Relaxed structures from a DFT study of an O vacancy holding one H in amorphous Ga-Zn oxide (Ga:Zn = 5:1)

They can include metastable forms and reference structures, such as a clean host or a free molecule. Learned potentials proposed many of the starting structures, and made any amorphous part.

A periodic cell (Ga60HO101Zn12, charge -1), relaxed in r2SCAN:
174
Lattice="12.8269 0 0 0 12.8269 0 0 0 12.8269" pbc="T T T"
O 5.425 6.043 0.074
O 8.178 5.145 0.185
Ga 1.515 4.063 0.326
Ga 5.078 12.745 0.252
O 2.472 8.644 0.369
Ga 6.403 4.547 0.455
Ga 8.465 9.173 0.518
O 10.306 8.796 0.596
O 6.761 2.749 0.669
O 12.824 10.301 0.848
Ga 1.25 11.708 0.832
Ga 3.865 9.78 0.856
O 11.286 1.02 0.976
O 12.503 4.834 1.007
O 3.753 0.719 1.318
Ga 5.817 7.499 1.317
O 12.691 7.643 1.272
Ga 10.983 10.399 1.323
Ga 0.219 1.77 1.445
O 2.185 5.545 1.377
Ga 3.565 2.492 1.481
Ga 1.179 8.997 1.647
O 6.346 12.503 1.555
O 7.454 8.248 1.828
O 2.419 10.737 1.842
Ga 8.71 4.844 1.926
O 9.182 10.678 1.851
Zn 7.097 1.383 2.022
O 1.8 2.921 1.99
Ga 0.631 6.243 2.139
O 0.886 0.15 2.202
O 4.938 9.58 2.348
O 4.538 3.848 2.355
Ga 11.375 4.384 2.427
O 6.946 5.048 2.396
O 10.109 5.925 2.442
Ga 10.431 1.612 2.495
O 9.682 3.381 2.514
Ga 3.568 5.485 2.54
O 4.743 6.84 2.662
O 12.095 2.689 2.826
Zn 5.638 11.322 2.918
O 8.806 0.785 2.958
O 1.585 7.766 3.1
O 11.682 10.623 3.146
Ga 8.753 11.77 3.249
Ga 12.62 12.139 3.548
Zn 2.75 12.812 3.454
O 6.862 2.45 3.64
Ga 5.98 4.023 3.593
O 12.45 5.526 3.595
Ga 7.706 8.928 3.557
Zn 4.603 8.442 3.827
O 7.289 10.748 3.85
O 11.346 0.57 3.863
Ga 10.579 6.89 3.947
Zn 1.821 3.404 3.971
O 9.424 8.418 3.998
O 4.277 11.87 4.144
O 2.91 1.823 4.333
O 2.893 5.113 4.254
O 11.862 8.16 4.351
O 6.427 8.171 4.624
Ga 10.726 9.725 4.561
Ga 8.298 1.931 4.72
O 1.166 12.1 4.744
Ga 0.783 7.736 4.755
O 9.633 11.266 4.804
Ga 11.906 1.985 4.954
O 0.307 3.343 5.176
O 5.556 4.816 5.246
O 10.104 2.501 5.313
O 3.646 7.745 5.305
O 10.526 5.723 5.442
O 7.778 0.346 5.459
Ga 3.966 5.917 5.536
Ga 12.356 5.006 5.637
O 1.313 9.13 5.884
Ga 4.767 11.858 5.878
O 0.699 6.395 6.049
Ga 8.102 11.331 5.974
Ga 3.413 1.775 6.063
O 7.624 2.966 6.206
O 4.895 0.8 6.427
O 12.149 0.78 6.429
Ga 6.993 8.076 6.356
O 11.193 9.893 6.4
Ga 3.081 9.019 6.548
O 8.333 9.344 6.455
Ga 0.88 12.626 6.472
O 7.669 6.323 6.572
O 6.349 11.228 6.631
Ga 6.922 4.589 6.653
Zn 6.733 1.225 6.872
O 3.881 10.584 6.884
Zn 10.496 0.13 7
Ga 9.519 6.094 7.009
O 2.225 0.792 7.132
Ga 10.028 3.149 7.06
Ga 0.026 9.692 7.084
O 11.736 4.06 7.253
O 3.177 3.077 7.375
O 4.095 5.947 7.381
O 9.001 12.002 7.532
O 5.669 8.503 7.585
Ga 9.838 9.161 7.607
O 0.761 11.258 7.704
O 9.081 4.496 7.841
Zn 1.136 7.097 7.87
O 10.215 7.431 7.909
O 2.827 8.133 8.147
O 9.944 1.687 8.158
Ga 4.154 4.328 8.215
Ga 5.727 10.366 8.161
O 6.042 4.227 8.287
O 12.811 8.584 8.518
O 6.916 0.994 8.735
Ga 2.332 1.737 8.749
Ga 4.502 7.521 8.673
Ga 12.649 4.093 8.865
O 1.042 5.488 8.864
Ga 8.946 10.819 9.013
Ga 8.643 1.013 9.283
O 7.213 10.205 9.293
O 4.758 11.53 9.316
O 0.915 2.727 9.53
Ga 1.145 11.373 9.539
Zn 5.369 0.478 9.706
O 1.464 0.326 9.767
O 3.877 1.764 9.831
Zn 9.478 4.03 9.828
O 3.508 4.433 9.948
Ga 6.533 4.982 9.93
O 5.461 6.483 9.948
Ga 11.793 8.984 10.004
O 11.351 4.269 10.12
O 12.264 10.857 10.127
O 8.242 5.485 10.245
O 4.879 8.9 10.238
O 9.06 12.252 10.241
Ga 2.04 5.499 10.394
O 8.565 2.419 10.547
H 10.356 8.704 10.468
O 2.24 10.235 10.451
Ga 4.036 10.521 10.64
O 2.926 7.015 10.899
Zn 6.865 9.254 10.925
O 11.495 0.941 10.962
Ga 0.507 1.455 10.966
Ga 4.215 3.094 11.052
O 5.999 3.718 11.226
O 12.761 8.15 11.33
Zn 1.786 8.543 11.391
Ga 4.673 7.243 11.514
Ga 11.85 11.994 11.508
O 5.833 0.84 11.643
O 0.846 4.948 11.642
Ga 7.268 2.05 11.848
Ga 8.812 6.349 11.766
Ga 11.724 4.676 11.942
O 7.988 7.957 11.916
O 10.658 6.271 12.013
Ga 8.785 11.943 12.092
O 0.696 12.519 12.152
Ga 10.379 1.739 12.274
O 7.687 10.522 12.302
O 4.268 11.177 12.404
O 8.692 0.886 12.645
O 0.652 2.41 12.561
O 3.345 3.355 12.64
O 10.488 3.486 12.576
O 10.524 11.407 12.555
Ga 11.579 7.715 12.668
O 5.15 8.549 12.768

A periodic cell (Ga60HO101Zn12, charge -1), relaxed in HSE06:
174
Lattice="12.8269 0 0 0 12.8269 0 0 0 12.8269" pbc="T T T"
O 5.446 6.041 0.056
O 8.196 5.154 0.181
Ga 5.083 12.743 0.237
Ga 1.499 4.065 0.334
Ga 6.428 4.543 0.407
O 2.471 8.654 0.361
Ga 8.472 9.174 0.517
O 10.313 8.801 0.588
O 6.781 2.748 0.651
Ga 3.868 9.775 0.851
O 12.823 10.307 0.873
Ga 1.252 11.709 0.859
O 11.297 1.023 1
O 12.494 4.831 1.005
O 3.756 0.741 1.252
Ga 5.825 7.482 1.3
O 12.703 7.642 1.252
Ga 10.982 10.396 1.328
O 2.17 5.535 1.395
Ga 0.227 1.771 1.468
Ga 3.557 2.497 1.459
Ga 1.186 8.998 1.641
O 6.328 12.517 1.558
O 7.448 8.254 1.819
O 2.415 10.72 1.842
Ga 8.71 4.842 1.922
O 9.186 10.668 1.854
Zn 7.097 1.388 2.025
O 1.802 2.915 1.997
Ga 0.622 6.251 2.139
O 0.883 0.146 2.227
O 4.93 9.587 2.344
O 4.524 3.834 2.368
Ga 11.376 4.388 2.43
O 6.945 5.037 2.369
Ga 10.43 1.617 2.509
O 9.692 3.383 2.491
Ga 3.566 5.475 2.538
O 10.099 5.916 2.461
O 4.742 6.829 2.638
O 12.093 2.695 2.833
Zn 5.626 11.325 2.915
O 8.81 0.779 2.955
O 1.563 7.772 3.099
O 11.666 10.638 3.154
Ga 8.748 11.766 3.243
Ga 7.705 8.931 3.546
Zn 2.713 12.802 3.54
O 6.881 2.467 3.634
Ga 5.983 4.028 3.574
O 12.443 5.535 3.588
Ga 12.602 12.145 3.562
Zn 4.625 8.424 3.812
O 7.286 10.746 3.833
O 11.346 0.587 3.876
Zn 1.826 3.407 3.982
Ga 10.57 6.891 3.952
O 9.419 8.417 3.996
O 4.273 11.876 4.155
O 2.902 5.114 4.254
O 11.851 8.162 4.338
O 2.88 1.815 4.379
O 6.443 8.166 4.62
Ga 10.715 9.724 4.555
Ga 8.289 1.937 4.734
Ga 0.765 7.744 4.752
O 9.619 11.259 4.796
O 1.135 12.098 4.772
Ga 11.897 2.001 4.962
O 0.29 3.36 5.168
O 5.564 4.828 5.225
O 10.093 2.51 5.323
O 3.661 7.746 5.299
O 7.778 0.348 5.457
O 10.529 5.733 5.45
Ga 3.976 5.922 5.525
Ga 12.35 5.015 5.64
O 1.313 9.123 5.89
Ga 4.767 11.843 5.883
O 0.686 6.404 6.043
Ga 8.105 11.333 5.974
Ga 3.405 1.765 6.096
O 7.596 2.969 6.205
O 4.881 0.783 6.43
O 12.144 0.799 6.434
Ga 7.003 8.074 6.35
O 11.198 9.881 6.386
Ga 3.083 9.008 6.542
O 8.336 9.342 6.454
Ga 0.865 12.643 6.495
Ga 6.909 4.593 6.644
O 7.667 6.317 6.57
O 6.351 11.216 6.623
Zn 6.718 1.225 6.864
O 3.882 10.57 6.876
Zn 10.491 0.15 7.013
Ga 9.512 6.09 7.013
Ga 10.046 3.154 7.072
Ga 0.028 9.7 7.079
O 2.211 0.797 7.163
O 11.747 4.054 7.256
O 3.191 3.063 7.403
O 4.101 5.942 7.365
O 9.006 11.997 7.522
O 5.684 8.502 7.584
Ga 9.845 9.156 7.594
O 0.744 11.268 7.711
O 9.088 4.492 7.837
Zn 1.129 7.095 7.868
O 10.197 7.428 7.91
O 2.838 8.116 8.135
O 9.933 1.693 8.163
Ga 4.152 4.34 8.215
Ga 5.75 10.363 8.162
O 6.036 4.24 8.284
O 12.802 8.589 8.504
O 6.911 0.964 8.719
Ga 4.514 7.526 8.665
Ga 2.334 1.741 8.778
Ga 12.65 4.093 8.873
O 1.034 5.492 8.874
Ga 8.957 10.823 9.003
Ga 8.627 1.014 9.278
O 7.233 10.192 9.285
O 4.778 11.515 9.317
O 0.907 2.72 9.54
Ga 1.15 11.378 9.542
Zn 5.367 0.478 9.711
O 1.469 0.326 9.79
Zn 9.472 4.026 9.838
O 3.872 1.768 9.865
O 3.492 4.439 9.939
Ga 6.528 4.986 9.927
O 5.446 6.479 9.939
Ga 11.797 8.992 9.995
O 11.347 4.284 10.112
O 12.278 10.859 10.139
O 8.234 5.485 10.249
O 4.888 8.893 10.239
O 9.064 12.254 10.227
Ga 2.031 5.504 10.402
O 2.253 10.236 10.431
O 8.517 2.425 10.518
H 10.354 8.71 10.454
Ga 4.046 10.513 10.635
O 2.92 7.009 10.913
Zn 6.883 9.254 10.921
O 11.514 0.927 10.983
Ga 0.515 1.451 10.985
Ga 4.203 3.122 11.056
O 5.98 3.744 11.234
O 12.757 8.166 11.323
Zn 1.786 8.55 11.387
Ga 4.668 7.241 11.509
Ga 11.877 11.983 11.527
O 5.873 0.812 11.636
O 0.839 4.939 11.644
Ga 8.82 6.355 11.757
Ga 7.29 2.021 11.854
Ga 11.72 4.678 11.935
O 8.002 7.959 11.915
O 10.663 6.277 12.009
Ga 8.807 11.938 12.072
O 0.712 12.51 12.174
Ga 10.414 1.721 12.297
O 7.713 10.523 12.296
O 4.282 11.165 12.397
O 10.489 3.473 12.536
O 8.723 0.88 12.62
O 0.655 2.401 12.579
O 3.33 3.381 12.638
O 10.538 11.414 12.562
Ga 11.583 7.721 12.659
O 5.141 8.534 12.769

A periodic cell (Ga60HO101Zn12, charge +1), relaxed in r2SCAN:
174
Lattice="12.8269 0 0 0 12.8269 0 0 0 12.8269" pbc="T T T"
O 5.317 6.059 0.186
O 2.457 8.687 0.201
Ga 8.538 11.98 0.227
Ga 5.161 12.734 0.201
Ga 1.521 4.121 0.321
O 8.051 5.198 0.275
Ga 8.477 9.059 0.357
O 10.297 8.947 0.648
Ga 6.284 4.572 0.693
Ga 3.838 9.822 0.719
O 0.061 10.481 0.742
O 6.671 2.754 0.757
Ga 1.321 11.861 0.873
O 12.456 4.928 1.016
O 11.289 1.008 1.056
O 12.747 7.733 1.097
Ga 11.053 10.619 1.181
Ga 0.321 1.687 1.323
Ga 5.748 7.684 1.308
O 4.036 0.738 1.403
Ga 3.602 2.47 1.44
O 2.186 5.545 1.407
O 6.598 12.428 1.399
Ga 1.203 9.092 1.529
O 7.486 8.288 1.773
O 2.468 10.729 1.77
O 9.28 11.199 1.814
O 1.828 2.858 1.926
Ga 8.707 4.867 1.972
Zn 7.06 1.4 2.094
Ga 0.621 6.337 2.059
O 4.999 9.518 2.183
O 4.584 3.876 2.291
O 0.96 0.143 2.397
O 9.748 3.4 2.384
O 10.112 5.936 2.447
Ga 11.427 4.389 2.458
O 6.968 4.955 2.548
Ga 10.488 1.662 2.579
Ga 3.588 5.512 2.551
O 4.771 6.871 2.655
O 12.154 2.682 2.837
Zn 5.758 11.274 2.834
O 1.614 7.822 2.982
O 8.807 0.902 3.108
O 11.686 10.67 3.077
Ga 7.781 8.927 3.512
Ga 8.93 11.906 3.451
O 12.475 5.59 3.565
Ga 12.627 12.152 3.612
Zn 2.743 12.743 3.633
Ga 5.937 3.924 3.694
O 6.762 2.307 3.769
Zn 4.631 8.453 3.801
O 11.307 0.562 3.925
Ga 10.676 6.926 3.873
O 9.499 8.459 3.93
O 7.431 10.793 3.885
Zn 1.853 3.33 3.951
O 4.389 11.763 4.114
O 2.939 5.055 4.247
O 11.972 8.189 4.21
O 2.944 1.765 4.411
Ga 10.855 9.687 4.523
O 6.462 8.314 4.606
Ga 0.884 7.765 4.676
Ga 8.302 1.907 4.816
O 9.769 11.199 4.916
O 1.126 12.068 4.87
Ga 11.906 2.025 4.969
O 0.335 3.37 5.18
O 10.093 2.625 5.291
O 5.552 4.719 5.331
O 3.68 7.679 5.253
O 10.634 5.859 5.436
Ga 12.435 5.048 5.615
Ga 3.994 5.847 5.561
O 8.257 0.261 5.763
O 1.408 9.176 5.785
Ga 4.858 11.742 5.87
O 0.768 6.44 5.991
Ga 8.15 11.016 5.981
Ga 3.44 1.708 6.149
O 7.453 2.756 6.288
Ga 6.998 8.003 6.335
O 12.015 0.81 6.445
O 7.641 6.262 6.397
O 11.27 9.66 6.393
O 4.925 0.674 6.462
Ga 3.131 8.936 6.503
Ga 0.769 12.708 6.548
O 8.436 9.16 6.555
Zn 10.189 0.093 6.679
O 6.444 11.175 6.73
Ga 7.012 4.474 6.753
Ga 9.451 6.031 6.823
Zn 6.76 1.02 6.9
O 3.987 10.474 6.884
Ga 0.149 9.688 7.03
Ga 10.123 3.175 7.088
O 2.182 0.794 7.214
O 11.754 4.119 7.265
O 3.225 3.035 7.414
O 4.093 5.917 7.409
O 5.683 8.374 7.546
O 8.942 4.457 7.609
O 9.289 11.355 7.579
O 0.725 11.289 7.72
Zn 1.18 7.08 7.833
Ga 9.932 9.372 7.752
O 9.913 1.629 8.034
O 9.95 7.3 8.036
O 2.842 8.113 8.104
Ga 4.187 4.302 8.232
Ga 5.548 10.193 8.228
O 6.071 4.216 8.373
O 0.122 8.602 8.482
Ga 4.483 7.479 8.7
O 7.17 0.431 8.752
Ga 2.315 1.723 8.834
O 1.095 5.464 8.803
Ga 12.693 4.094 8.873
H 9.563 7.064 8.893
Ga 8.105 11.566 8.989
O 7.158 10.116 9.316
O 4.705 11.616 9.258
Ga 8.759 1.28 9.357
O 0.934 2.745 9.605
Ga 1.011 11.452 9.56
Zn 5.37 0.49 9.72
Ga 11.593 9.168 9.656
O 3.936 1.8 9.816
O 1.449 0.344 9.923
O 4.821 9.085 9.941
O 3.532 4.482 9.965
Ga 6.566 4.98 10.006
O 5.492 6.523 10.032
O 12.102 11.018 10.048
O 11.432 4.404 10.13
O 9.239 12.467 10.137
O 8.309 5.479 10.246
Zn 9.601 4 10.394
Ga 2.044 5.531 10.354
O 8.254 2.593 10.46
O 2.101 10.315 10.483
Ga 3.9 10.6 10.539
O 2.896 7.107 10.793
Ga 10.916 12.105 10.862
O 11.456 1.045 11.006
Zn 6.662 9.276 11.027
Ga 0.492 1.483 11.122
Ga 4.205 3.133 11.054
O 12.412 8.408 11.147
O 5.957 3.763 11.313
Zn 1.557 8.564 11.274
O 5.893 0.836 11.604
Ga 4.571 7.076 11.585
O 0.906 5.176 11.702
Ga 8.782 6.303 11.833
O 8.037 7.954 11.772
Ga 7.205 2.125 11.934
Ga 11.828 4.627 11.998
O 10.623 6.278 12.073
O 10.282 3.533 12.297
O 4.305 11.208 12.317
Ga 10.413 1.739 12.432
O 7.647 10.51 12.396
O 0.236 2.81 12.5
O 5.192 8.562 12.547
O 10.36 11.53 12.474
O 3.259 3.294 12.604
Ga 11.494 7.798 12.613
O 1.098 0.501 12.688
O 8.663 0.993 12.69

A periodic cell (Ga60HO101Zn12, charge +1), relaxed in HSE06:
174
Lattice="12.8269 0 0 0 12.8269 0 0 0 12.8269" pbc="T T T"
O 5.34 6.057 0.172
O 2.454 8.697 0.198
Ga 8.547 11.978 0.222
Ga 5.168 12.728 0.191
Ga 1.521 4.12 0.326
O 8.067 5.21 0.284
Ga 8.481 9.063 0.354
O 10.299 8.952 0.639
O 6.679 2.767 0.743
Ga 6.306 4.584 0.704
Ga 3.833 9.825 0.714
O 0.056 10.486 0.768
Ga 1.311 11.866 0.893
O 12.459 4.94 1.007
O 11.28 1.009 1.069
O 12.753 7.736 1.083
Ga 11.048 10.62 1.184
Ga 0.319 1.693 1.33
Ga 5.747 7.692 1.294
O 4.052 0.757 1.367
Ga 3.608 2.478 1.422
O 2.181 5.54 1.42
O 6.588 12.431 1.403
Ga 1.205 9.094 1.524
O 7.479 8.302 1.765
O 2.464 10.726 1.76
O 9.277 11.199 1.809
O 1.842 2.856 1.924
Ga 8.721 4.87 1.977
Zn 7.072 1.405 2.08
Ga 0.62 6.346 2.052
O 4.992 9.517 2.171
O 4.59 3.873 2.293
O 0.957 0.143 2.412
O 9.761 3.412 2.403
Ga 11.439 4.396 2.449
O 6.982 4.948 2.547
Ga 3.591 5.503 2.55
O 10.115 5.941 2.452
Ga 10.502 1.677 2.593
O 4.768 6.866 2.63
O 12.169 2.695 2.8
Zn 5.745 11.273 2.834
O 1.593 7.831 2.981
O 8.822 0.902 3.115
O 11.667 10.694 3.086
Ga 8.918 11.905 3.441
Ga 7.783 8.932 3.504
O 12.471 5.602 3.555
Ga 12.618 12.163 3.622
Ga 5.946 3.921 3.688
Zn 2.726 12.74 3.68
O 6.776 2.312 3.758
Zn 4.649 8.434 3.792
O 11.327 0.595 3.941
Ga 10.676 6.931 3.871
O 9.497 8.463 3.926
O 7.426 10.792 3.873
Zn 1.852 3.322 3.954
O 4.384 11.763 4.127
O 2.954 5.047 4.245
O 11.962 8.199 4.211
O 2.926 1.758 4.448
Ga 10.845 9.696 4.52
O 6.475 8.315 4.601
Ga 0.867 7.769 4.672
Ga 8.299 1.904 4.817
O 9.752 11.202 4.906
O 1.105 12.068 4.89
Ga 11.897 2.025 5.015
O 0.308 3.379 5.163
O 10.087 2.621 5.304
O 5.565 4.726 5.315
O 3.696 7.675 5.251
O 10.634 5.865 5.434
Ga 12.423 5.053 5.613
Ga 4.006 5.845 5.551
O 8.25 0.265 5.765
O 1.411 9.163 5.792
Ga 4.859 11.732 5.878
O 0.755 6.442 5.981
Ga 8.152 11.019 5.979
Ga 3.435 1.695 6.176
O 7.442 2.76 6.277
Ga 7.009 8.007 6.327
O 7.642 6.266 6.385
O 11.274 9.684 6.383
O 4.919 0.661 6.469
O 12.01 0.806 6.469
Ga 3.134 8.921 6.502
O 8.441 9.165 6.551
Ga 0.76 12.706 6.568
Zn 10.172 0.107 6.697
Ga 7.012 4.479 6.742
O 6.447 11.168 6.725
Ga 9.446 6.038 6.814
Zn 6.756 1.025 6.9
O 4.001 10.452 6.88
Ga 0.15 9.691 7.025
Ga 10.115 3.183 7.095
O 2.167 0.797 7.236
O 11.752 4.113 7.268
O 3.238 3.02 7.433
O 4.101 5.907 7.394
O 5.701 8.368 7.546
O 8.934 4.465 7.587
O 9.283 11.356 7.576
Ga 9.938 9.382 7.74
O 0.722 11.285 7.73
Zn 1.176 7.069 7.826
O 9.899 1.643 8.041
O 9.941 7.297 8.032
O 2.854 8.087 8.095
Ga 4.189 4.303 8.228
Ga 5.553 10.185 8.227
O 6.072 4.227 8.361
O 0.117 8.595 8.463
Ga 4.499 7.473 8.686
O 7.173 0.432 8.753
O 1.084 5.463 8.814
Ga 2.306 1.72 8.856
Ga 12.687 4.091 8.88
H 9.556 7.058 8.884
Ga 8.102 11.57 8.982
O 7.161 10.122 9.311
O 4.712 11.602 9.258
Ga 8.756 1.274 9.365
O 0.918 2.735 9.606
Ga 11.6 9.168 9.643
Ga 1.007 11.452 9.569
Zn 5.36 0.481 9.726
O 3.921 1.79 9.837
O 1.435 0.342 9.941
O 4.828 9.077 9.933
O 3.527 4.479 9.954
Ga 6.564 4.975 9.999
O 5.483 6.512 10.024
O 11.43 4.397 10.138
O 12.101 11.017 10.053
O 9.246 12.46 10.124
O 8.302 5.472 10.261
Zn 9.6 3.999 10.425
Ga 2.044 5.528 10.355
O 8.268 2.58 10.473
O 2.108 10.312 10.469
Ga 3.906 10.588 10.534
O 2.892 7.093 10.813
Ga 10.914 12.102 10.864
O 11.451 1.038 11.022
Ga 4.199 3.141 11.049
Zn 6.678 9.276 11.02
Ga 0.481 1.479 11.137
O 12.404 8.411 11.138
O 5.955 3.745 11.282
Zn 1.558 8.565 11.272
O 5.909 0.82 11.599
Ga 4.574 7.07 11.578
O 0.911 5.159 11.699
Ga 8.786 6.308 11.834
O 8.051 7.959 11.771
Ga 7.198 2.122 11.927
Ga 11.835 4.625 11.998
O 10.625 6.283 12.067
O 10.296 3.527 12.308
O 4.313 11.198 12.309
Ga 10.41 1.733 12.445
O 7.658 10.512 12.394
O 0.242 2.808 12.509
O 5.185 8.553 12.538
O 10.363 11.532 12.477
O 3.26 3.31 12.599
Ga 11.494 7.801 12.606
O 1.082 0.497 12.704
O 8.659 0.987 12.69

A periodic cell (Ga60HO101Zn12, charge +1), relaxed in r2SCAN:
174
Lattice="12.8269 0 0 0 12.8269 0 0 0 12.8269" pbc="T T T"
O 5.364 6.039 0.179
O 2.449 8.647 0.168
Ga 8.482 11.961 0.193
Ga 5.13 12.714 0.196
Ga 1.566 4.1 0.321
O 8.058 5.203 0.348
Ga 8.486 9.063 0.329
O 10.323 8.953 0.539
Ga 3.824 9.791 0.69
O 0.052 10.483 0.664
O 6.64 2.755 0.771
Ga 6.29 4.581 0.819
Ga 1.303 11.862 0.868
O 12.454 4.972 1.032
O 11.265 0.94 1.118
O 12.741 7.745 1.06
Ga 11.05 10.639 1.091
Ga 0.326 1.704 1.341
Ga 5.774 7.703 1.297
O 4.024 0.721 1.414
Ga 3.653 2.471 1.429
O 2.197 5.543 1.4
O 6.584 12.43 1.385
Ga 1.198 9.092 1.484
O 2.439 10.696 1.738
O 7.499 8.329 1.769
O 9.239 11.119 1.76
O 1.883 2.87 1.899
Ga 8.743 4.893 2.033
Ga 0.623 6.351 2.038
Zn 7.099 1.408 2.1
O 4.971 9.518 2.173
O 4.649 3.888 2.275
O 0.99 0.144 2.4
O 9.765 3.434 2.538
Ga 11.447 4.424 2.492
Ga 3.604 5.506 2.543
O 10.116 5.975 2.544
Ga 10.568 1.714 2.643
O 7.006 4.967 2.619
O 4.778 6.868 2.608
O 12.223 2.73 2.718
Zn 5.725 11.268 2.811
O 1.615 7.82 2.947
O 11.689 10.777 3.013
O 8.859 0.916 3.125
Ga 8.957 11.909 3.359
Ga 7.804 8.952 3.517
O 12.459 5.629 3.604
Ga 12.661 12.213 3.644
Zn 2.766 12.781 3.586
O 6.792 2.311 3.81
Ga 5.978 3.945 3.76
Zn 4.583 8.403 3.779
Zn 1.83 3.331 3.93
O 9.546 8.524 3.894
O 7.419 10.85 3.866
O 11.399 0.666 4.017
Ga 10.704 6.954 3.976
O 4.399 11.817 4.101
O 2.988 5.009 4.218
O 12.009 8.242 4.231
O 2.905 1.756 4.371
Ga 10.905 9.773 4.422
O 6.432 8.307 4.526
Ga 0.924 7.754 4.656
Ga 8.361 1.95 4.831
O 9.76 11.268 4.869
O 1.153 12.087 4.905
Ga 11.929 2.001 5.212
O 0.304 3.379 5.161
O 5.69 4.865 5.343
O 3.678 7.616 5.261
O 10.133 2.647 5.368
Ga 3.97 5.727 5.627
Ga 12.431 5.058 5.667
O 10.694 6.04 5.655
O 8.243 0.328 5.827
O 1.437 9.159 5.766
Ga 8.029 11.167 5.828
O 0.89 6.365 5.916
Ga 4.824 11.828 5.866
Ga 3.44 1.829 6.101
O 7.592 2.892 6.319
Ga 6.91 8.059 6.272
O 8.306 9.291 6.276
O 11.351 9.869 6.307
O 4.9 0.761 6.47
Ga 3.169 8.936 6.47
O 12.051 0.73 6.598
O 7.75 6.447 6.559
Ga 0.837 12.645 6.613
O 6.404 11.269 6.736
Zn 10.186 0.109 6.755
O 3.481 3.491 6.783
Ga 7.128 4.632 6.779
O 3.966 10.518 6.836
Zn 6.728 1.194 6.893
Ga 0.183 9.621 7.044
Ga 10.054 3.284 7.138
Ga 9.558 6.361 7.144
O 2.15 0.976 7.227
O 11.793 4.053 7.299
Ga 9.827 9.508 7.297
O 4.102 5.992 7.477
O 5.636 8.44 7.514
O 9.284 11.309 7.578
O 9.035 4.673 7.704
Zn 1.45 6.914 7.7
O 0.873 11.182 7.738
O 9.865 1.689 8.039
O 2.859 8.179 8.11
Ga 4.244 4.298 8.174
O 10.036 7.903 8.155
Ga 5.483 10.24 8.203
O 6.127 4.255 8.345
O 0.096 8.288 8.253
O 7.133 0.476 8.715
Ga 4.495 7.503 8.717
O 1.078 5.407 8.822
Ga 12.709 3.994 8.917
Ga 8.033 11.592 8.935
Ga 2.215 1.43 9.003
O 4.599 11.621 9.248
H 11.255 6.081 9.329
O 7.095 10.145 9.276
Ga 8.736 1.291 9.371
Ga 11.699 7.541 9.36
Ga 0.788 11.264 9.617
Zn 5.365 0.455 9.698
O 3.913 1.783 9.666
O 0.96 2.638 9.667
O 11.852 10.94 9.808
O 3.542 4.408 9.888
O 4.795 9.094 9.944
O 1.312 0.164 10.011
Ga 6.565 4.963 10.016
O 5.521 6.529 10.04
O 9.154 12.458 10.115
O 11.473 4.081 10.238
O 8.299 5.4 10.326
Ga 2.076 5.459 10.347
O 8.253 2.568 10.505
Zn 9.603 3.965 10.521
O 2.011 10.226 10.503
Ga 3.805 10.575 10.523
O 2.926 7.041 10.768
Ga 10.854 12.032 10.778
O 11.384 0.991 11.041
Ga 4.197 3.066 10.996
O 12.417 8.14 10.995
Zn 6.642 9.264 10.995
Ga 0.389 1.439 11.17
O 5.935 3.681 11.236
Zn 1.537 8.454 11.252
O 5.799 0.861 11.591
Ga 4.589 7.039 11.595
O 0.938 5.118 11.697
O 8.007 7.936 11.776
Ga 7.139 2.14 11.932
Ga 8.758 6.288 11.863
Ga 11.84 4.492 12.073
O 10.605 6.205 12.082
O 4.259 11.198 12.296
O 10.253 3.464 12.433
O 7.615 10.49 12.354
O 10.314 11.569 12.442
Ga 10.358 1.651 12.493
O 0.203 2.813 12.53
O 5.178 8.548 12.54
O 3.28 3.247 12.563
Ga 11.5 7.74 12.554
O 1.093 0.525 12.711
O 8.584 0.974 12.722
